Relaxed crystal structures

MnO2 (P2/m), relaxed in r2SCAN+U:
{"group": "P2/m", "cell": {"a": 4.479, "b": 2.87, "c": 9.286, "beta": 93.37}, "sites": [["Mn", "1a", 0, 0, 0], ["Mn", "2n", 0.972, 0.5, 0.2673], ["Mn", "1g", 0.5, 0, 0.5], ["O", "2m", 0.7729, 0, 0.1667], ["O", "2n", 0.2004, 0.5, 0.0999], ["O", "2m", 0.1859, 0, 0.3539], ["O", "2n", 0.6856, 0.5, 0.4093]]}
